Relaxed surfaces of ZrTa2 (P63/mmc)

Miller indices refer to the conventional cell with roughly a = 5.6 Å, c = 8.9 Å. A slab's termination, or an adsorbate's site, needn't be the most stable one. Unless it was free, the lattice is the bulk crystal's, which may come from another functional.

A (11-22) slab (40 Ta and 20 Zr atoms), relaxed in r2SCAN:
60
Lattice="9.6522 0 0 0 10.538 0 0 0 26.8243" pbc="T T F"
Ta 1.641 5.605 7.715
Zr 8.02 1.759 8.6
Zr 6.39 7.121 8.624
Ta 8.921 4.962 8.696
Ta 0.057 7.558 8.676
Ta 4.845 2.159 8.779
Ta 3.906 4.976 8.756
Ta 0.998 10.295 8.825
Ta 5.506 10.259 8.767
Zr 1.556 2.892 9.139
Zr 3.139 7.922 9.15
Ta 6.439 4.19 9.841
Ta 8.013 9.49 9.827
Zr 3.227 0.368 10.787
Zr 1.583 5.636 10.756
Ta 5.615 8.789 10.949
Ta 9.627 0.878 10.995
Ta 3.971 3.415 11.014
Ta 8.8 3.534 10.969
Ta 4.816 6.098 11.035
Ta 0.813 8.718 11.022
Zr 8.057 6.599 11.22
Zr 6.415 1.312 11.289
Ta 1.616 2.757 12.318
Ta 3.169 7.989 12.305
Zr 6.432 4.172 13.057
Zr 8.033 9.443 13.054
Ta 4.006 2.017 13.395
Ta 8.822 1.982 13.414
Ta 0 4.644 13.412
Ta 0.83 7.306 13.41
Ta 5.647 7.271 13.43
Ta 4.826 9.913 13.412
Zr 3.22 5.116 13.767
Zr 1.619 10.383 13.77
Ta 6.483 1.299 14.519
Ta 8.036 6.531 14.507
Zr 3.237 7.976 15.536
Zr 1.595 2.689 15.604
Ta 8.839 0.57 15.803
Ta 4.836 3.19 15.79
Ta 5.681 5.873 15.81
Ta 0.025 8.41 15.829
Ta 4.037 0.499 15.876
Ta 0.852 5.754 15.856
Zr 6.425 8.92 16.037
Zr 8.069 3.652 16.068
Ta 3.213 5.098 16.983
Ta 1.639 10.336 16.997
Zr 6.514 1.366 17.674
Zr 8.096 6.396 17.685
Ta 4.808 7.129 18.046
Ta 8.654 9.531 18
Ta 9.595 1.73 18.148
Ta 0.732 4.326 18.129
Ta 5.747 4.312 18.068
Ta 4.146 9.567 18.058
Zr 3.262 2.167 18.2
Zr 1.633 7.529 18.225
Ta 8.011 3.683 19.109

A (10-10) slab (24 Ta and 12 Zr atoms), relaxed in r2SCAN:
36
Lattice="5.5727 0 0 0 8.9439 0 0 0 27.9426" pbc="T T F"
Ta 2.786 6.708 7.59
Zr 0 5.075 7.759
Zr 0 8.341 7.759
Ta 1.296 2.236 8.34
Ta 4.277 2.236 8.34
Ta 2.786 0.035 9.165
Ta 2.786 4.437 9.165
Ta 1.378 6.708 9.959
Ta 4.194 6.708 9.959
Zr 0 0.573 10.726
Zr 0 3.899 10.726
Ta 2.786 2.236 10.777
Ta 0 6.708 12.336
Zr 2.786 5.034 12.352
Zr 2.786 8.382 12.352
Ta 1.422 2.236 13.146
Ta 4.151 2.236 13.146
Ta 0 0 13.971
Ta 0 4.472 13.971
Ta 1.422 6.708 14.797
Ta 4.151 6.708 14.797
Zr 2.786 0.562 15.59
Ta 0 2.236 15.607
Zr 2.786 3.91 15.59
Zr 0 5.045 17.216
Ta 2.786 6.708 17.166
Zr 0 8.371 17.216
Ta 1.378 2.236 17.983
Ta 4.194 2.236 17.983
Ta 2.786 4.507 18.777
Ta 2.786 8.909 18.777
Ta 1.296 6.708 19.602
Ta 4.277 6.708 19.602
Zr 0 0.603 20.184
Zr 0 3.869 20.184
Ta 2.786 2.236 20.353

A (10-13) slab (40 Ta and 20 Zr atoms), relaxed in r2SCAN with the first 19 atoms held:
60
Lattice="5.5727 0 0 2.7864 17.0181 0 0 0 27.4513" pbc="T T F"
Ta 4.148 14.787 11.506
Ta 6.997 14.787 11.506
Zr 2.786 0.684 11.668
Ta 5.573 4.925 12.342
Ta 2.786 8.806 12.573
Ta 5.573 12.688 12.803
Zr 2.786 16.929 13.478
Ta 1.425 2.826 13.639
Ta 4.148 2.826 13.639
Zr 2.786 5.771 13.781
Ta 5.573 15.262 13.841
Zr 5.573 7.736 13.901
Ta 4.211 10.681 14.043
Ta 6.934 10.681 14.043
Zr 2.786 13.596 14.204
Ta 2.786 0.819 14.879
Ta 5.573 4.701 15.109
Ta 2.786 8.582 15.34
Zr 5.573 12.823 16.014
Ta 2.786 16.788 7.733
Ta 2.786 3.979 7.891
Zr 5.573 8.237 8.625
Ta 4.215 11.009 8.611
Ta 6.93 11.009 8.611
Ta 2.786 6.307 8.807
Ta 1.404 1.871 8.935
Ta 4.168 1.871 8.935
Zr 2.786 14.016 8.855
Zr 5.573 15.985 8.98
Zr 5.573 4.788 9.191
Ta 2.786 9.08 9.854
Ta 5.573 12.917 9.998
Ta 2.786 16.849 10.308
Zr 2.786 4.017 10.888
Ta 1.361 6.962 11.024
Ta 4.211 6.962 11.024
Zr 5.573 9.953 11.222
Ta 5.573 2.378 11.281
Zr 2.786 11.832 11.302
Ta 4.148 15.758 16.196
Ta 6.997 15.758 16.196
Zr 5.573 1.713 16.355
Ta 2.786 11.187 16.389
Zr 2.786 3.58 16.466
Ta 1.423 6.568 16.658
Ta 4.15 6.568 16.658
Zr 5.573 9.514 16.762
Ta 2.786 13.743 17.447
Ta 2.786 0.65 17.664
Ta 5.573 4.463 17.832
Zr 2.786 8.79 18.481
Zr 5.573 14.637 18.573
Ta 4.236 11.643 18.66
Ta 6.909 11.643 18.66
Zr 2.786 16.691 18.73
Ta 5.573 7.225 18.873
Ta 1.405 2.507 19.081
Ta 4.168 2.507 19.081
Zr 2.786 5.313 19.055
Ta 5.573 9.582 19.75

A (11-20) slab (32 Ta and 16 Zr atoms), relaxed in r2SCAN:
48
Lattice="8.9439 0 0 0 9.6522 0 0 0 26.2086" pbc="T T F"
Ta 6.708 0.951 7.768
Ta 2.236 8.701 7.768
Ta 2.236 1.627 8.902
Ta 6.708 8.025 8.902
Ta 0 0 9.04
Ta 4.472 0 9.04
Zr 5.077 3.139 9.099
Zr 8.339 3.139 9.099
Zr 0.605 6.513 9.099
Zr 3.867 6.513 9.099
Ta 2.236 3.913 10.213
Ta 6.708 5.74 10.213
Ta 6.708 0.81 10.429
Ta 2.236 8.842 10.429
Ta 0 4.826 11.632
Ta 4.472 4.826 11.632
Zr 0.57 1.612 11.695
Zr 3.902 1.612 11.695
Ta 6.708 3.216 11.735
Ta 2.236 6.436 11.735
Zr 5.042 8.04 11.695
Zr 8.374 8.04 11.695
Ta 2.236 3.971 13.053
Ta 6.708 5.682 13.053
Ta 6.708 0.856 13.156
Ta 2.236 8.797 13.156
Ta 2.236 1.61 14.474
Zr 5.042 3.214 14.513
Zr 8.374 3.214 14.513
Zr 0.57 6.438 14.513
Zr 3.902 6.438 14.513
Ta 6.708 8.042 14.474
Ta 0 0 14.576
Ta 4.472 0 14.576
Ta 2.236 4.016 15.78
Ta 6.708 5.636 15.78
Ta 6.708 0.914 15.996
Ta 2.236 8.739 15.996
Zr 0.605 1.687 17.109
Zr 3.867 1.687 17.109
Zr 5.077 7.965 17.109
Zr 8.339 7.965 17.109
Ta 0 4.826 17.168
Ta 4.472 4.826 17.168
Ta 6.708 3.199 17.307
Ta 2.236 6.453 17.307
Ta 2.236 3.875 18.441
Ta 6.708 5.777 18.441

A (10-12) slab (32 Ta and 16 Zr atoms), relaxed in r2SCAN:
48
Lattice="5.5727 0 0 0 13.159 0 0 0 27.8592" pbc="T T F"
Zr 0 3.098 7.797
Ta 1.377 0.446 8
Ta 4.196 0.446 8
Zr 2.786 10.812 8.547
Ta 0 6.486 8.592
Ta 2.786 2.477 8.999
Ta 0 8.955 9.091
Ta 0 11.881 9.602
Zr 2.786 7.561 9.735
Ta 1.337 4.651 10.072
Ta 4.236 4.651 10.072
Zr 0 1.71 10.533
Zr 2.786 13.016 10.768
Ta 1.425 10.049 11.124
Ta 4.147 10.049 11.124
Zr 0 7.146 11.565
Ta 2.786 2.867 11.772
Ta 2.786 5.589 12.245
Ta 0 12.171 12.317
Ta 2.786 8.323 12.783
Zr 0 4.028 12.955
Ta 1.427 1.13 13.396
Ta 4.146 1.13 13.396
Zr 2.786 11.372 13.802
Zr 0 9.404 14.058
Ta 1.36 6.487 14.463
Ta 4.213 6.487 14.463
Zr 2.786 3.589 14.904
Ta 0 12.453 15.076
Ta 2.786 8.605 15.542
Ta 0 2.028 15.614
Ta 0 4.75 16.087
Zr 2.786 0.471 16.295
Ta 1.361 10.727 16.735
Ta 4.212 10.727 16.735
Zr 0 7.76 17.091
Zr 2.786 5.907 17.326
Ta 1.45 2.966 17.787
Ta 4.123 2.966 17.787
Zr 0 0.056 18.125
Ta 2.786 8.895 18.258
Ta 2.786 11.821 18.768
Ta 0 5.141 18.861
Ta 2.786 1.131 19.267
Zr 0 9.964 19.312
Ta 1.409 7.171 19.859
Ta 4.163 7.171 19.859
Zr 2.786 4.519 20.063

A (11-22) slab (40 Ta and 20 Zr atoms), relaxed in r2SCAN with the first 22 atoms held:
60
Lattice="9.6522 0 0 0 10.538 0 0 0 25.9417" pbc="T T F"
Ta 6.471 1.273 11.347
Ta 8.007 6.542 11.347
Zr 1.609 2.689 12.23
Zr 3.217 7.958 12.23
Ta 8.83 0.553 12.503
Ta 4.826 3.171 12.53
Ta 5.649 5.822 12.503
Ta 0 8.44 12.53
Ta 4.004 0.519 12.556
Ta 0.823 5.788 12.556
Zr 8.044 3.652 12.829
Zr 6.435 8.921 12.829
Ta 3.181 5.068 13.712
Ta 1.645 10.337 13.712
Zr 6.435 1.216 14.595
Zr 8.044 6.485 14.595
Ta 0 1.697 14.894
Ta 0.823 4.348 14.868
Ta 5.649 4.315 14.921
Ta 4.826 6.966 14.894
Ta 4.004 9.617 14.868
Ta 8.83 9.584 14.921
Zr 3.191 0.296 7.732
Zr 1.635 5.565 7.732
Ta 0.024 0.731 7.866
Ta 4.085 3.541 7.879
Ta 8.723 3.519 7.912
Ta 4.802 6 7.866
Ta 0.742 8.81 7.879
Ta 5.756 8.788 7.912
Zr 6.427 1.281 8.318
Zr 8.051 6.55 8.318
Ta 1.626 2.739 8.948
Ta 3.2 8.008 8.948
Zr 6.409 4.162 9.875
Zr 8.07 9.431 9.875
Ta 8.802 1.951 10.107
Ta 4.007 2.07 10.076
Ta 0.002 4.64 10.134
Ta 5.676 7.22 10.107
Ta 0.819 7.339 10.076
Ta 4.824 9.909 10.134
Zr 3.228 5.125 10.413
Zr 1.598 10.394 10.413
Zr 3.235 2.175 15.197
Zr 1.591 7.444 15.197
Ta 8.009 3.612 16.013
Ta 6.469 8.881 16.013
Zr 3.16 5.025 16.89
Zr 1.666 10.294 16.89
Ta 4.844 0.316 17.183
Ta 0.919 2.792 17.18
Ta 5.56 2.883 17.202
Ta 9.634 5.585 17.183
Ta 3.907 8.061 17.18
Ta 8.918 8.152 17.202
Zr 8.06 0.742 17.284
Zr 6.418 6.01 17.284
Ta 3.182 2.177 18.193
Ta 1.644 7.446 18.193

A (21-30) slab (48 Ta and 24 Zr atoms), relaxed in r2SCAN:
72
Lattice="8.9439 0 0 0 14.744 0 0 0 27.2296" pbc="T T F"
Ta 6.708 11.305 7.774
Ta 2.236 9.438 8.127
Zr 5.099 13.651 8.716
Zr 8.317 13.651 8.716
Ta 2.236 12.171 8.895
Ta 4.486 10.582 9.206
Ta 8.93 10.582 9.206
Ta 6.708 8.953 9.323
Ta 6.708 1.59 9.422
Ta 2.236 14.652 9.658
Zr 0.606 7.521 9.794
Zr 3.866 7.521 9.794
Ta 2.236 2.714 10.395
Zr 5.059 4.17 10.408
Zr 8.357 4.17 10.408
Ta 6.708 11.628 10.441
Ta 2.236 10.055 10.72
Ta 0.046 1.085 10.911
Ta 4.426 1.085 10.911
Ta 6.708 6.948 11.016
Ta 6.708 14.253 11.278
Ta 2.236 5.14 11.365
Zr 0.562 12.669 11.554
Zr 3.91 12.669 11.554
Ta 6.708 2.139 12.11
Zr 5.045 9.482 12.097
Zr 8.371 9.482 12.097
Ta 2.236 0.515 12.418
Ta 2.236 7.912 12.403
Ta 4.477 6.295 12.572
Ta 8.939 6.295 12.572
Ta 6.708 4.721 12.938
Ta 6.708 12.204 13.111
Zr 0.569 3.147 13.228
Zr 3.903 3.147 13.228
Ta 2.236 10.5 13.412
Ta 6.708 7.404 13.817
Zr 5.041 0.012 14.002
Zr 8.375 0.012 14.002
Ta 2.236 5.699 14.118
Ta 2.236 13.183 14.291
Ta 0.005 11.609 14.658
Ta 4.467 11.609 14.658
Ta 6.708 2.644 14.811
Ta 6.708 9.991 14.827
Ta 2.236 1.021 15.12
Zr 0.573 8.422 15.132
Zr 3.899 8.422 15.132
Zr 5.034 5.234 15.676
Zr 8.382 5.234 15.676
Ta 6.708 12.764 15.864
Ta 2.236 3.651 15.952
Ta 2.236 10.956 16.214
Ta 4.518 2.074 16.319
Ta 8.898 2.074 16.319
Ta 6.708 7.848 16.51
Ta 6.708 0.446 16.834
Ta 2.236 6.276 16.789
Zr 0.587 13.734 16.821
Zr 3.885 13.734 16.821
Zr 5.078 10.382 17.435
Zr 8.338 10.382 17.435
Ta 6.708 3.252 17.571
Ta 2.236 1.57 17.807
Ta 2.236 8.95 17.906
Ta 0.014 7.321 18.024
Ta 4.458 7.321 18.024
Ta 6.708 5.732 18.335
Zr 0.627 4.253 18.513
Zr 3.845 4.253 18.513
Ta 6.708 8.465 19.103
Ta 2.236 6.598 19.456

A (21-34) slab (64 Ta and 32 Zr atoms), relaxed in r2SCAN:
96
Lattice="13.159 0 0 6.079 12.9329 0 0 0 26.5531" pbc="T T F"
Zr 4.493 0.959 7.775
Ta 9.575 11.164 8.005
Ta 7.133 3.282 8.222
Ta 16.534 9.743 8.302
Ta 9.057 4.928 8.437
Ta 12.061 11.367 8.393
Ta 1.728 0.224 8.541
Zr 9.864 1.903 8.622
Zr 8.276 8.089 8.581
Ta 11.151 6.962 8.682
Ta 14.955 11.657 8.894
Zr 13.994 5.418 9.127
Ta 13.049 2.256 9.31
Zr 13.795 8.748 9.339
Ta 7.017 0.855 9.421
Ta 16.508 7.38 9.489
Ta 2.498 2.542 9.694
Zr 17.919 12.164 9.685
Ta 5.483 8.981 9.807
Zr 6.408 5.839 9.929
Ta 11.259 4.353 9.968
Ta 7.736 10.843 9.974
Ta 5.275 2.813 10.127
Zr 10.557 9.455 10.38
Zr 10.163 12.754 10.58
Ta 9.411 6.374 10.694
Ta 3.434 4.926 10.94
Ta 13.08 11.329 10.905
Zr 8.338 3.363 10.992
Ta 9.126 0.203 11.113
Ta 12.179 6.706 11.122
Ta 11.303 1.945 11.273
Zr 16 9.959 11.305
Ta 7.628 8.379 11.428
Ta 14.937 6.924 11.612
Zr 1.02 0.524 11.673
Zr 13.765 3.879 11.903
Ta 5.868 10.486 12.1
Ta 3.49 2.452 12.298
Zr 4.746 7.422 12.438
Ta 13.083 9.009 12.412
Ta 5.583 4.242 12.515
Zr 6.396 1.079 12.645
Ta 8.61 10.724 12.598
Ta 7.687 6.036 12.793
Ta 17.331 12.452 12.822
Zr 10.62 4.586 13.108
Ta 11.332 10.986 13.052
Zr 10.156 7.989 13.445
Ta 9.444 1.589 13.501
Ta 3.445 0.122 13.731
Ta 13.089 6.538 13.76
Zr 14.38 11.495 13.908
Ta 12.167 1.85 13.955
Ta 15.193 8.332 14.038
Ta 7.693 3.565 14.141
Zr 2.871 5.152 14.115
Ta 17.287 10.122 14.255
Ta 1.749 2.088 14.453
Zr 7.011 8.695 14.65
Ta 5.839 5.65 14.941
Zr 6.597 12.051 14.88
Ta 13.148 4.195 15.125
Zr 4.776 2.615 15.248
Ta 9.473 10.63 15.28
Ta 8.597 5.868 15.431
Ta 11.65 12.372 15.44
Ta 7.696 1.245 15.648
Ta 4.183 7.648 15.613
Zr 12.438 9.211 15.561
Ta 11.365 6.201 15.859
Zr 16.692 12.753 15.973
Zr 10.219 3.119 16.173
Ta 15.501 9.761 16.426
Ta 13.04 1.731 16.579
Zr 14.368 6.735 16.624
Ta 9.517 8.222 16.585
Ta 2.134 3.593 16.746
Zr 2.857 0.41 16.868
Ta 5.119 10.032 16.859
Ta 4.268 5.194 17.064
Ta 13.759 11.719 17.132
Zr 6.981 3.827 17.214
Ta 7.727 10.319 17.243
Zr 6.782 7.157 17.426
Ta 5.821 0.917 17.659
Ta 9.625 5.612 17.871
Zr 10.912 10.671 17.931
Zr 12.5 4.485 17.973
Ta 5.889 12.35 18.012
Ta 11.719 7.646 18.116
Ta 8.715 1.207 18.16
Ta 4.242 2.831 18.251
Ta 13.643 9.293 18.331
Ta 11.201 1.41 18.548
Zr 16.283 11.616 18.778

A (31-40) slab (64 Ta and 32 Zr atoms), relaxed in r2SCAN:
96
Lattice="8.9439 0 0 0 20.0927 0 0 0 27.5637" pbc="T T F"
Ta 6.708 16.921 7.77
Ta 2.236 15.089 8.285
Zr 5.097 19.334 8.528
Zr 8.319 19.334 8.528
Ta 2.236 17.883 8.83
Ta 6.708 1.988 9.019
Ta 4.486 16.32 9.262
Ta 8.93 16.32 9.262
Ta 2.236 0.326 9.392
Ta 6.708 14.708 9.508
Zr 5.085 4.59 9.755
Zr 8.331 4.59 9.755
Ta 2.236 3.177 10.009
Zr 0.607 13.315 10.093
Zr 3.865 13.315 10.093
Ta 6.708 7.314 10.195
Ta 6.708 17.463 10.403
Ta 0.033 1.584 10.537
Ta 4.439 1.584 10.537
Ta 2.236 5.677 10.609
Ta 2.236 15.927 10.814
Ta 6.708 0.054 11.048
Zr 5.051 10.018 10.971
Zr 8.365 10.018 10.971
Ta 2.236 8.555 11.093
Ta 6.708 12.845 11.356
Zr 0.562 18.603 11.434
Zr 3.91 18.603 11.434
Ta 6.708 2.743 11.66
Ta 0.048 6.965 11.735
Ta 4.424 6.965 11.735
Ta 2.236 11.069 11.847
Ta 2.236 1.177 12.097
Ta 6.708 5.421 12.209
Zr 5.046 15.468 12.23
Zr 8.37 15.468 12.23
Zr 0.569 3.87 12.682
Zr 3.903 3.87 12.682
Ta 2.236 13.925 12.66
Ta 6.708 8.139 12.798
Ta 4.479 12.326 12.959
Ta 8.937 12.326 12.959
Ta 6.708 18.263 13.02
Ta 2.236 6.516 13.293
Ta 6.708 10.779 13.439
Ta 2.236 16.597 13.454
Zr 5.04 0.806 13.71
Zr 8.376 0.806 13.71
Zr 0.568 9.241 13.854
Zr 3.904 9.241 13.854
Ta 6.708 13.542 14.109
Ta 2.236 19.36 14.124
Ta 6.708 3.53 14.271
Ta 2.236 11.876 14.543
Ta 0.007 17.813 14.604
Ta 4.465 17.813 14.604
Ta 2.236 1.907 14.766
Zr 5.041 6.176 14.881
Zr 8.375 6.176 14.881
Ta 6.708 16.214 14.904
Zr 0.574 14.671 15.333
Zr 3.898 14.671 15.333
Ta 2.236 4.625 15.355
Ta 6.708 8.869 15.467
Ta 6.708 19.07 15.717
Ta 4.52 3.082 15.828
Ta 8.896 3.082 15.828
Ta 2.236 7.303 15.903
Zr 5.034 11.536 16.13
Zr 8.382 11.536 16.13
Ta 2.236 17.294 16.207
Ta 6.708 1.491 16.47
Ta 2.236 9.993 16.516
Zr 0.579 0.028 16.593
Zr 3.893 0.028 16.593
Ta 6.708 14.212 16.75
Ta 6.708 4.369 16.955
Ta 4.505 8.463 17.027
Ta 8.911 8.463 17.027
Ta 2.236 12.676 17.161
Ta 2.236 2.732 17.369
Zr 5.079 16.824 17.471
Zr 8.337 16.824 17.471
Ta 6.708 6.869 17.555
Zr 0.613 5.457 17.809
Zr 3.859 5.457 17.809
Ta 2.236 15.431 18.056
Ta 6.708 9.72 18.172
Ta 0.014 13.819 18.302
Ta 4.458 13.819 18.302
Ta 2.236 8.058 18.545
Ta 6.708 12.256 18.733
Zr 0.625 10.805 19.036
Zr 3.847 10.805 19.036
Ta 6.708 15.05 19.279
Ta 2.236 13.218 19.793

A (11-24) slab (48 Ta and 24 Zr atoms), relaxed in r2SCAN:
72
Lattice="9.6522 0 0 0 14.2903 0 0 0 25.4238" pbc="T T F"
Ta 3.924 5.372 7.693
Ta 5.728 12.517 7.693
Zr 7.991 0.162 8.185
Zr 1.662 7.307 8.185
Ta 4.97 0.523 8.405
Ta 1.624 4.233 8.418
Ta 4.682 7.668 8.405
Ta 8.028 11.378 8.418
Zr 1.558 1.056 8.999
Zr 8.094 8.201 8.999
Ta 8.887 3.054 9.176
Ta 0.765 10.199 9.176
Ta 3.97 3.183 9.276
Ta 5.682 10.328 9.276
Zr 6.297 5.269 9.683
Zr 3.355 12.414 9.683
Ta 6.492 2.032 10.096
Ta 9.636 5.53 10.091
Ta 3.161 9.178 10.096
Ta 0.016 12.675 10.091
Zr 3.18 5.952 10.584
Zr 6.472 13.097 10.584
Ta 4.007 0.917 10.887
Ta 5.645 8.062 10.887
Ta 8.839 0.96 10.958
Ta 0.813 8.106 10.958
Zr 1.586 3.111 11.383
Zr 8.067 10.256 11.383
Ta 4.794 3.447 11.826
Ta 8.003 6.959 11.789
Ta 4.858 10.592 11.826
Ta 1.649 14.104 11.789
Zr 8.051 3.772 12.215
Zr 1.601 10.917 12.215
Ta 5.643 5.943 12.657
Ta 4.01 13.089 12.657
Ta 0.817 5.878 12.767
Ta 8.836 13.023 12.767
Zr 6.428 0.904 13.209
Zr 3.225 8.049 13.209
Ta 0.032 1.229 13.598
Ta 3.177 4.863 13.635
Ta 9.62 8.374 13.598
Ta 6.475 12.008 13.635
Zr 3.24 1.565 14.041
Zr 6.412 8.71 14.041
Ta 5.639 3.716 14.466
Ta 0.819 3.759 14.537
Ta 4.013 10.861 14.466
Ta 8.834 10.904 14.537
Zr 8.006 5.869 14.839
Zr 1.646 13.015 14.839
Ta 7.987 2.644 15.328
Ta 4.81 6.291 15.333
Ta 1.666 9.789 15.328
Ta 4.842 13.436 15.333
Zr 1.471 6.552 15.741
Zr 8.181 13.697 15.741
Ta 0.856 1.493 16.148
Ta 8.796 8.639 16.148
Ta 5.591 1.623 16.248
Ta 4.061 8.768 16.248
Zr 3.268 3.62 16.425
Zr 6.384 10.765 16.425
Ta 3.202 0.443 17.006
Ta 9.508 4.153 17.019
Ta 6.45 7.588 17.006
Ta 0.144 11.299 17.019
Zr 6.488 4.514 17.239
Zr 3.164 11.659 17.239
Ta 8.75 6.45 17.731
Ta 0.902 13.595 17.731

A (20-25) slab (64 Ta and 32 Zr atoms), relaxed in r2SCAN with the first 35 atoms held:
96
Lattice="5.5727 0 0 2.7864 30.0376 0 0 0 26.6921" pbc="T T F"
Zr 2.786 27.194 11.693
Ta 2.786 9.213 11.811
Ta 4.211 24.276 11.778
Ta 6.934 24.276 11.778
Ta 5.573 5.326 11.909
Zr 2.786 19.361 11.933
Zr 5.573 21.329 11.886
Ta 2.786 1.439 12.007
Ta 4.148 16.414 12.04
Ta 6.997 16.414 12.04
Zr 5.573 13.496 12.125
Ta 2.786 11.866 12.628
Zr 5.573 10.236 13.13
Ta 1.425 7.319 13.215
Ta 4.148 7.319 13.215
Ta 2.786 22.293 13.248
Zr 2.786 4.372 13.323
Ta 5.573 18.407 13.346
Zr 5.573 2.404 13.37
Ta 2.786 14.52 13.444
Ta 4.148 29.494 13.477
Ta 6.997 29.494 13.477
Zr 5.573 26.577 13.562
Ta 2.786 24.947 14.065
Zr 5.573 23.317 14.567
Ta 5.573 5.336 14.685
Ta 4.148 20.399 14.652
Ta 6.997 20.399 14.652
Ta 2.786 1.449 14.783
Zr 5.573 15.484 14.807
Zr 2.786 17.452 14.76
Ta 1.362 12.537 14.914
Ta 4.211 12.537 14.914
Ta 2.786 27.6 14.881
Zr 2.786 9.619 14.999
Ta 5.573 0.097 7.652
Ta 1.376 7.23 7.791
Ta 4.197 7.23 7.791
Zr 5.573 9.892 7.897
Ta 5.573 25.918 7.852
Zr 2.786 4.384 8.034
Ta 5.573 2.495 8.364
Zr 2.786 1.021 8.875
Ta 4.171 28.129 8.866
Ta 6.974 28.129 8.866
Ta 2.786 9.138 9.014
Ta 5.573 13.185 9.103
Ta 5.573 5.332 9.186
Ta 4.15 20.25 9.25
Ta 6.996 20.25 9.25
Zr 5.573 23.253 9.207
Zr 2.786 25.237 9.157
Zr 2.786 17.462 9.509
Ta 5.573 15.581 9.864
Ta 1.337 11.178 10.341
Ta 4.236 11.178 10.341
Zr 5.573 8.202 10.442
Zr 2.786 14.117 10.364
Ta 2.786 22.272 10.447
Ta 5.573 26.223 10.408
Ta 1.426 3.343 10.519
Ta 4.147 3.343 10.519
Zr 2.786 6.333 10.474
Zr 5.573 0.404 10.635
Ta 5.573 18.421 10.643
Ta 5.573 28.844 11.165
Ta 5.573 8.022 15.515
Zr 2.786 6.384 16.022
Ta 5.573 18.41 16.056
Zr 5.573 0.446 16.217
Ta 1.364 3.442 16.169
Ta 4.208 3.442 16.169
Ta 2.786 14.572 16.223
Zr 5.573 28.608 16.248
Zr 2.786 22.701 16.337
Ta 5.573 10.66 16.359
Ta 4.236 25.634 16.351
Ta 6.91 25.634 16.351
Ta 5.573 21.239 16.826
Zr 2.786 19.362 17.185
Zr 2.786 11.637 17.4
Zr 5.573 13.702 17.377
Ta 2.786 1.442 17.502
Ta 4.179 16.542 17.458
Ta 6.967 16.542 17.458
Ta 5.573 23.634 17.597
Ta 1.449 8.666 17.734
Ta 4.124 8.666 17.734
Ta 2.786 27.67 17.682
Zr 5.573 5.806 17.796
Ta 2.786 4.283 18.323
Zr 5.573 2.403 18.646
Zr 5.573 26.918 18.796
Ta 4.194 29.586 18.897
Ta 6.951 29.586 18.897
Ta 2.786 6.705 18.995

A (21-32) slab (56 Ta and 28 Zr atoms), relaxed in r2SCAN:
84
Lattice="10.538 0 0 -4.644 13.5147 0 0 0 26.6882" pbc="T T F"
Zr 4.974 3.703 7.801
Ta 5.621 0.199 7.852
Ta -1.992 7.185 7.937
Ta 5.898 6.654 8.349
Ta 4.159 8.893 8.279
Zr 1.579 10.809 8.302
Ta 3.623 13.124 8.363
Ta 7.786 4.73 8.564
Zr -0.417 2.293 8.76
Ta 3.309 6.06 8.811
Ta 6.101 12.684 8.896
Zr 6.967 9.486 9.227
Ta 7.076 2.053 9.3
Ta -0.639 8.773 9.433
Zr -1.169 12.013 9.364
Ta 2.573 3.666 9.629
Zr 0.081 5.692 9.632
Ta 4.426 1.566 9.885
Ta 2.107 8.253 9.941
Ta 1.685 13.028 10.34
Zr 4.038 10.883 10.433
Ta 1.725 0.941 10.454
Ta 4.749 7.7 10.622
Zr 5.445 4.574 10.692
Ta 8.497 3.723 10.941
Zr 7.847 6.872 10.891
Zr 9.207 0.556 11.218
Ta 0.95 10.476 11.187
Ta -3.591 11.945 11.269
Ta 0.617 3.19 11.538
Ta -1.702 9.894 11.672
Zr 2.578 5.775 11.985
Ta 0.226 7.876 11.957
Ta 3.278 2.662 12.176
Ta 6.209 9.294 12.3
Zr -0.714 12.977 12.397
Zr 6.37 1.866 12.494
Ta -0.521 5.412 12.776
Ta 2.406 12.141 12.797
Ta 5.495 6.816 13.117
Zr 3.106 8.958 13.09
Ta 7.367 4.83 13.344
Ta 5.045 11.587 13.344
Zr 1.091 0.701 13.598
Ta 9.24 2.844 13.571
Ta 4.717 4.247 13.912
Ta -2.853 11.032 13.892
Zr -2.173 7.793 14.194
Zr 0.267 10.197 14.291
Ta 8.526 0.365 14.388
Ta 0.919 6.997 14.512
Ta 3.971 1.783 14.731
Zr 1.619 3.885 14.703
Ta 1.254 13.28 15.016
Ta 3.58 6.469 15.15
Ta 3.144 11.229 15.419
Zr 5.528 9.103 15.47
Ta -1.397 12.698 15.501
Ta 6.238 5.936 15.747
Zr 6.888 2.787 15.798
Zr -1.248 5.085 15.997
Ta -0.552 1.959 16.066
Ta 2.472 8.718 16.235
Ta -2.132 10.146 16.348
Zr 6.053 12.291 16.255
Ta 2.09 1.406 16.748
Ta -0.229 8.093 16.803
Zr 4.116 3.967 17.057
Ta 1.623 5.993 17.059
Ta 4.836 0.886 17.255
Zr 0.722 11.161 17.324
Ta 7.659 7.607 17.388
Zr 7.768 0.173 17.461
Ta 3.99 10.49 17.792
Ta 0.888 3.6 17.877
Zr 4.614 7.366 17.928
Ta 6.949 4.929 18.124
Ta 8.837 3.005 18.339
Ta 6.468 10.05 18.325
Ta 0.038 0.766 18.41
Zr -2.026 12.364 18.386
Ta 6.189 2.474 18.751
Ta -1.424 9.46 18.836
Zr -0.777 5.956 18.887
